Relaxed structures: amorphous Ni46Co38B16

A learned potential made each cell by melting and quenching, and DFT then relaxed it at 0 K.

A cell of the glass, with its volume free (16 B, 38 Co and 46 Ni atoms), relaxed in r2SCAN:
100
Lattice="10.0029 0 0 0 10.0029 0 0 0 10.0029" pbc="T T T"
Co 4.227 8.445 0.052
Ni 3.258 0.621 0.34
Ni 2.077 2.871 0.259
Ni 7.767 9.29 0.331
Co 4.881 2.303 0.415
Co 9.666 2.487 0.488
B 6.238 8.001 0.708
Co 0.134 9.247 0.993
Ni 8.588 4.953 1.103
Co 1.028 4.937 1.246
Ni 3.17 6.518 1.231
B 4.789 5.37 1.26
Ni 5.454 9.977 1.259
B 7.191 0.773 1.658
Ni 7.629 2.728 1.759
Ni 6.478 6.201 1.797
Co 1.014 7.27 1.771
Ni 8.541 7.455 1.781
Co 2.741 9.039 1.902
Ni 1.328 1.231 2.008
Co 3.291 4.121 2.025
Co 5.592 3.775 2.054
B 1.526 3.199 2.173
Ni 9.001 0.769 2.33
Co 3.655 1.806 2.321
Co 4.855 7.914 2.359
Co 9.648 3.19 2.884
Ni 5.903 1.503 3.03
Co 7.086 9.198 2.969
Ni 9.587 5.64 3.193
Ni 1.955 5.543 3.326
B 7.766 6.232 3.314
Co 0.589 9.21 3.329
Co 4.459 5.803 3.383
Ni 7.317 4.295 3.582
B 0.699 7.24 3.672
Co 2.778 7.688 3.815
Ni 2.547 0.277 3.93
Co 2.431 2.831 4.022
Ni 4.876 3.428 4.148
Ni 6.31 7.216 4.15
B 8.849 9.934 4.146
B 4.197 1.471 4.221
Ni 7.918 1.758 4.242
Ni 8.771 7.791 4.202
Co 4.811 9.369 4.201
Co 0.431 1.462 4.502
B 8.722 3.476 4.852
Ni 0.607 4.233 4.852
Co 3.065 4.954 5.241
Ni 8.212 5.637 5.34
Ni 5.771 1.367 5.446
Co 7.341 9.484 5.431
Co 0.679 6.664 5.475
Ni 5.639 5.22 5.554
Co 4.321 7.141 5.597
Co 9.898 9.248 5.782
Co 2.418 8.703 5.877
Ni 3.309 0.978 6.006
Ni 7.05 3.342 6.002
B 8.934 7.498 6.186
Co 1.768 2.762 6.282
Ni 4.258 3.164 6.32
Ni 6.878 7.357 6.444
Ni 8.96 1.605 6.462
B 2.482 6.596 6.492
Ni 5.026 9.251 6.61
Co 9.284 4.01 6.734
Co 1.133 0.584 7.077
Ni 1.4 5.021 7.107
B 4.855 1.336 7.183
Co 7 0.675 7.529
Ni 3.961 5.218 7.486
B 5.386 6.706 7.478
Ni 9.06 6.175 7.615
Co 1.022 7.766 7.597
Ni 6.711 5.174 7.718
Ni 8.518 8.613 7.84
Co 3.577 7.543 7.921
Co 3.002 9.702 8.071
Co 0.592 2.576 8.228
Ni 5.685 2.889 8.168
Ni 3.267 2.145 8.295
Ni 8.106 3.102 8.445
B 2.301 3.935 8.486
Ni 6.146 8.361 8.555
Co 9.004 0.812 8.756
Ni 5.106 0.449 8.892
B 0.08 9.02 8.973
B 8.194 5.012 9.099
Ni 0.106 4.587 9.157
Ni 2.121 5.934 9.167
Ni 1.207 0.688 9.488
Co 5.122 6.356 9.507
Ni 7.53 6.793 9.616
Co 3.952 4.305 9.715
Ni 9.887 7.04 9.712
Co 1.967 8.32 9.739
Co 7.034 1.589 9.821
Ni 6.506 4.291 9.99

A cell of the glass, with its volume free (16 B, 38 Co and 46 Ni atoms), relaxed in r2SCAN:
100
Lattice="10.0049 0 0 0 10.0049 0 0 0 10.0049" pbc="T T T"
Ni 4.826 6.141 0.04
Ni 3.478 0.557 0.162
Ni 7.063 3.714 0.548
Co 5.708 0.163 0.649
Co 6.569 7.946 0.564
Co 7.81 1.184 0.847
Co 2.523 2.841 0.858
Co 2.232 5.345 0.866
B 8.18 6.589 0.86
Co 0.252 7.021 0.946
Ni 4.006 8.33 1.051
Co 8.98 9.166 1.079
Co 1.695 9.17 1.209
Ni 4.68 4.137 1.568
Ni 0.435 1.229 1.678
Ni 0.565 3.829 1.655
B 2.465 0.984 1.827
Ni 6.481 5.826 1.795
B 3.995 2.26 2.037
Ni 5.996 2.101 2.132
Ni 8.618 5.094 2.317
Co 4.258 6.377 2.335
Ni 8.469 2.746 2.405
Co 2.132 7.167 2.416
Co 6.965 9.925 2.546
Ni 4.231 0.372 2.598
Co 8.122 7.53 2.662
Co 5.765 8.12 2.814
Ni 2.749 4.61 3.043
Co 0.2 8.604 2.993
B 0.135 2.272 3.348
Co 2.193 2.31 3.294
B 4.945 4.895 3.431
Co 0.264 6.274 3.357
Ni 8.928 0.634 3.508
Ni 6.774 3.991 3.498
Ni 3.72 8.249 3.726
Co 1.958 9.979 3.748
Ni 4.536 2.954 4.07
Ni 0.35 4.085 4.064
Co 6.378 6.398 4.27
Ni 6.711 1.494 4.355
B 1.916 5.677 4.46
Co 7.17 8.926 4.701
Ni 4.969 9.968 4.778
Co 8.578 2.735 4.886
Ni 3.859 5.967 4.882
Co 8.951 7.351 4.944
Ni 1.741 7.697 4.929
B 5.601 4.603 5.048
Ni 0.753 1.769 5.225
Co 8.257 5.038 5.198
Ni 9.963 9.463 5.191
Ni 2.301 3.833 5.326
B 8.195 0.573 5.453
Co 3.122 1.344 5.497
B 3.375 9.051 5.546
B 5.143 1.789 5.625
Ni 0.533 5.823 5.851
Co 5.103 7.84 5.918
B 7.189 7.309 5.987
B 1.819 9.608 5.98
Ni 6.557 3.127 6.199
Ni 4.308 4.148 6.484
Ni 0.038 3.708 6.619
Co 6.366 5.536 6.642
Ni 6.325 0.538 6.745
Ni 8.297 9.079 6.903
Co 8.559 1.738 7.03
Co 0.326 7.924 6.984
Ni 2.361 5.375 7.241
Co 8.575 6.298 7.233
Ni 2.773 7.957 7.194
Ni 0.61 0.44 7.269
Ni 2.107 2.601 7.338
Ni 4.583 2.112 7.542
Co 3.015 0.278 7.717
Co 4.463 6.298 7.747
Ni 6.563 7.622 7.843
Ni 8.129 4.017 7.981
B 0.176 2.339 8.081
Ni 5.743 4.159 8.51
Co 0.629 6.225 8.547
B 5.282 0.654 8.629
Ni 6.929 1.991 8.746
Co 4.687 8.706 8.728
Co 7.051 9.579 8.918
B 3.124 2.246 8.978
Ni 3.487 4.267 9.021
Co 9.133 0.453 9.06
Ni 1.1 3.923 9.08
Co 0.829 8.746 9.1
Ni 8.66 7.725 9.159
Ni 7.085 5.87 9.273
B 2.792 8.931 9.326
Co 1.345 1.297 9.401
Co 2.661 6.955 9.386
Co 9.244 2.703 9.889
Ni 4.916 2.414 9.957
Ni 9.175 5.067 9.952

A cell of the glass, with its volume free (16 B, 38 Co and 46 Ni atoms), relaxed in r2SCAN:
100
Lattice="9.9952 0 0 0 9.9952 0 0 0 9.9952" pbc="T T T"
Co 8.428 5.726 0.317
Co 4.229 3.743 0.371
Co 6.48 7.409 0.38
Co 8.79 8.278 0.539
B 3.393 9.877 0.543
Ni 6.315 1.446 0.83
Ni 2.438 5.293 0.841
Ni 1.41 8.946 0.783
Co 0.132 3.925 1.126
Ni 0.491 6.67 1.057
Co 3.64 7.863 1.239
Ni 0.777 1.515 1.253
Co 3.268 1.747 1.35
B 2.019 3.335 1.468
Co 6.25 3.664 1.538
Co 4.795 5.823 1.464
B 9.493 0.015 1.596
B 8.286 4.133 1.831
Co 8.396 2.057 1.921
Co 7.395 9.547 1.95
Co 6.94 5.715 2.137
Ni 4.78 9.966 2.182
B 7.956 7.472 2.294
Co 3.641 3.838 2.574
B 3.152 5.862 2.658
Ni 9.755 8.38 2.71
Ni 9.219 5.69 2.814
Ni 5.874 7.805 2.756
Ni 2.16 9.951 2.763
Ni 5.449 2.186 3.006
Ni 1.944 7.38 2.966
Ni 1.441 4.886 3.07
B 3.666 1.303 3.321
Co 1.864 2.333 3.321
Ni 9.822 0.732 3.465
Ni 9.752 3.157 3.57
Ni 7.535 3.694 3.646
B 6.216 9.535 3.673
Ni 5.437 4.665 3.868
Ni 7.439 1.162 4.035
Co 3.78 8.847 4.025
Ni 4.2 6.624 4.16
B 3.166 4.827 4.262
Co 7.403 6.423 4.256
Ni 7.935 8.754 4.361
B 9.857 9.143 4.596
Ni 9.849 7.08 4.744
Ni 5.062 0.643 4.764
Ni 3.789 2.844 4.766
Co 1.72 8.68 5.002
Co 2.664 0.844 5.103
Co 9.299 4.804 5.147
Co 6.043 2.761 5.34
Ni 1.663 3.864 5.268
Ni 2.062 6.245 5.26
Ni 5.741 8.214 5.314
B 8.815 0.488 5.393
B 5.707 6.239 5.519
Ni 0.535 1.72 5.562
Co 7.088 4.745 5.77
Ni 8.326 2.582 5.889
Co 4.241 4.801 6.003
Co 6.921 0.071 6.379
Ni 9.49 8.775 6.501
Co 3.846 9.354 6.475
Ni 7.693 7.15 6.595
Co 3.882 7.032 6.733
Ni 0.292 5.998 6.829
Co 4.727 1.676 6.873
Ni 1.538 0.224 7.08
Ni 2.464 2.469 7.08
Co 0.251 3.616 7.137
Co 1.712 7.884 7.177
Co 9.033 0.873 7.481
Ni 5.88 5.745 7.494
Ni 6.586 3.347 7.619
Ni 2.377 5.087 7.567
B 8.498 2.8 7.906
Ni 8.304 4.976 7.907
Co 5.657 8.059 7.893
B 5.184 0.02 7.961
Ni 4.302 3.781 8.095
Co 6.775 1.2 8.46
Ni 7.785 8.88 8.464
B 7.362 6.769 8.614
Co 9.447 7.099 8.632
Ni 3.382 8.812 8.795
Ni 0.257 9.273 8.791
Ni 0.05 2.336 9.103
Co 0.483 4.973 9.115
Ni 4.372 1.497 9.214
Co 4.139 6.352 9.165
Co 1.857 6.971 9.216
Ni 2.047 0.84 9.28
Co 2.187 3.248 9.348
B 5.867 2.903 9.461
Co 6.21 5.058 9.628
Co 7.927 3.271 9.83
Ni 5.452 9.415 9.927
Ni 8.568 0.667 9.956

A cell of the glass, with its volume free (16 B, 38 Co and 46 Ni atoms), relaxed in r2SCAN:
100
Lattice="9.9862 0 0 0 9.9862 0 0 0 9.9862" pbc="T T T"
Ni 0.485 0.409 0.09
Co 7.887 2.699 0.167
Co 0.422 5.483 0.201
Ni 2.796 9.611 0.438
Ni 2.133 2.151 0.461
B 5.833 2.639 0.518
Co 6.712 6.807 0.463
B 3.205 7.665 0.506
Co 5.06 8.663 0.542
Co 4.411 5.913 0.564
Co 8.277 4.938 1.045
Co 2.285 4.38 1.327
Co 8.517 0.747 1.514
Ni 9.252 7.446 1.532
Co 9.934 3.272 1.696
Co 2.14 6.63 1.83
Co 7.117 8.766 1.841
Ni 4.342 2.937 1.883
Ni 6.055 4.669 1.907
Co 1.091 8.909 1.866
Ni 5.396 0.608 1.984
Co 3.106 0.962 2.424
Ni 0.772 1.108 2.416
Ni 6.857 2.458 2.35
Ni 5.249 7.065 2.441
B 2.132 2.742 2.488
Co 3.407 8.574 2.471
Co 0.197 5.511 2.625
Ni 7.485 6.405 2.759
Ni 3.914 5.09 2.966
B 5.413 8.937 3.126
Ni 8.176 4.274 3.333
B 1.928 4.243 3.405
Ni 9.031 9.303 3.437
B 5.302 1.922 3.567
Co 8.884 1.992 3.555
B 5.739 5.634 3.706
Ni 0.839 7.641 3.698
Ni 6.874 0.455 3.892
Ni 2.077 9.559 4.233
Ni 4.427 0.263 4.303
Co 1.242 2.499 4.317
Ni 3.652 2.851 4.279
Ni 5.945 3.652 4.293
Co 2.298 6.048 4.278
Ni 6.666 7.963 4.331
B 0.358 0.618 4.381
Ni 8.907 6.746 4.502
Ni 4.091 7.707 4.581
Co 0.14 4.552 4.697
B 7.919 9.224 5.186
Ni 4.521 5.344 5.339
Ni 6.921 5.715 5.256
Ni 8.074 3.302 5.442
B 2.057 7.91 5.432
Ni 9.97 8.909 5.633
Co 8.725 1.033 5.676
Co 6.229 1.824 5.943
B 2.506 2.452 5.883
Ni 2.261 4.359 5.853
Ni 0.7 6.545 6.006
Ni 1.54 0.809 6.116
Co 5.91 9.431 6.055
Co 3.505 9.016 6.444
Co 3.992 1.267 6.481
Ni 0.201 2.915 6.543
Ni 8.818 5.235 6.532
Ni 7.934 7.778 6.52
Ni 5.462 7.205 6.573
Ni 2.974 6.557 6.75
Co 4.374 3.497 6.789
Co 6.563 4.163 7.058
Ni 1.419 8.407 7.478
Co 7.526 0.106 7.645
B 9.346 8.718 7.591
Co 8.179 2.385 7.707
Co 9.961 0.613 7.809
B 2.972 4.64 7.809
Ni 0.918 4.833 7.812
Ni 2.263 2.651 7.871
Ni 4.757 5.609 8.121
Ni 7.183 6.21 8.125
Co 4.949 0.058 8.196
Co 9.635 6.834 8.163
Ni 2.516 0.355 8.319
Co 5.875 2.256 8.337
Co 3.782 7.983 8.55
Co 6.285 8.267 8.556
Ni 8.655 4.528 8.743
Ni 0.155 2.71 9.189
Co 2.543 6.058 9.231
B 8.64 0.987 9.349
B 1.866 3.968 9.38
Co 3.982 3.689 9.474
Ni 6.312 4.43 9.517
Ni 8.579 8.755 9.5
B 8.601 6.575 9.774
Co 1.099 7.882 9.799
Ni 6.685 0.512 9.924
Co 4.328 1.347 9.972
